Relaxed structures: R-3m KLaO2(0001) on Fm-3m CaF2(111)

2 cells of KLaO2(0001) on 2 of CaF2(111), with [11-20] along [10-1]; the film is strained by +3.6% and +3.6% in the plane and −2.6% along its normal. The learned potential PET-MAD placed the film on the substrate, for up to three pairs of terminations. DFT then relaxed up to 6 Å on each side of the interface, with the rest of the substrate held and the rest of the film rigid, and the same atoms of each slab alone.

The interface (12 Ca, 24 F, 6 K, 6 La and 12 O atoms), relaxed in r2SCAN+rVV10:
60
Lattice="3.8374 0 0 0 6.6465 0 0 0 50.4" pbc="T T F"
F 0.004 0.002 6.871
F 1.923 3.325 6.871
Ca 1.921 1.106 7.68
Ca 0.002 4.429 7.68
F 0.004 2.216 8.471
F 1.923 5.539 8.471
F 1.919 1.107 10.013
F 0 4.431 10.013
Ca 3.834 2.215 10.797
Ca 1.915 5.538 10.797
F 1.919 3.322 11.585
F 0 6.645 11.585
F 0 2.216 13.156
F 1.919 5.539 13.156
Ca 0 0 13.94
Ca 1.919 3.323 13.94
F 1.919 1.108 14.723
F 0 4.431 14.723
F 0 0 16.29
F 1.919 3.323 16.29
Ca 1.919 1.108 17.073
Ca 0 4.431 17.073
F 0 2.216 17.856
F 1.919 5.539 17.856
F 1.92 1.105 19.424
F 0.002 4.432 19.426
Ca 0.002 2.224 20.203
Ca 1.921 5.529 20.203
F 0.002 0.011 20.984
F 1.921 3.309 21.005
F 1.922 5.503 22.533
F 0.003 2.252 22.558
Ca 0.004 0.025 23.273
Ca 1.922 3.295 23.38
F 1.922 1.051 24.052
F 0.004 4.502 24.163
K 1.929 5.6 26.074
O 0.011 0.064 27.503
O 1.93 3.599 27.701
La 1.93 1.341 28.613
La 0.012 4.616 28.832
O 0.012 2.346 29.83
O 1.93 5.792 29.902
K 0.012 0.202 31.718
K 1.931 3.525 31.718
O 1.931 1.31 33.581
O 0.012 4.633 33.581
La 0.012 2.417 34.72
La 1.931 5.741 34.72
O 0.013 0.203 35.86
O 1.932 3.526 35.86
K 1.931 1.309 37.722
K 0.012 4.633 37.722
O 1.934 5.692 39.538
O 0.019 2.497 39.611
La 0.016 0.218 40.617
La 1.93 3.505 40.833
O 1.939 1.237 41.731
O 0.019 4.777 41.939
K 1.94 5.911 43.45

The strained slab of R-3m KLaO2(0001) alone (6 K, 6 La and 12 O atoms), relaxed in r2SCAN+rVV10:
24
Lattice="3.8374 0 0 0 6.6465 0 0 0 30.72" pbc="T T F"
K 1.938 5.56 6.664
O 0.018 0.028 8.109
O 1.936 3.606 8.348
La 1.934 1.328 9.246
La 0.016 4.611 9.474
O 0.017 2.322 10.45
O 1.936 5.8 10.536
K 0.015 0.193 12.356
K 1.934 3.516 12.356
O 1.934 1.301 14.219
O 0.015 4.624 14.219
La 0.016 2.408 15.357
La 1.934 5.731 15.357
O 0.017 0.194 16.497
O 1.935 3.517 16.497
K 1.934 1.3 18.36
K 0.015 4.624 18.36
O 0.022 2.488 20.249
O 1.937 5.683 20.176
La 0.019 0.209 21.255
La 1.933 3.496 21.471
O 1.943 1.228 22.369
O 0.022 4.768 22.576
K 1.943 5.902 24.088
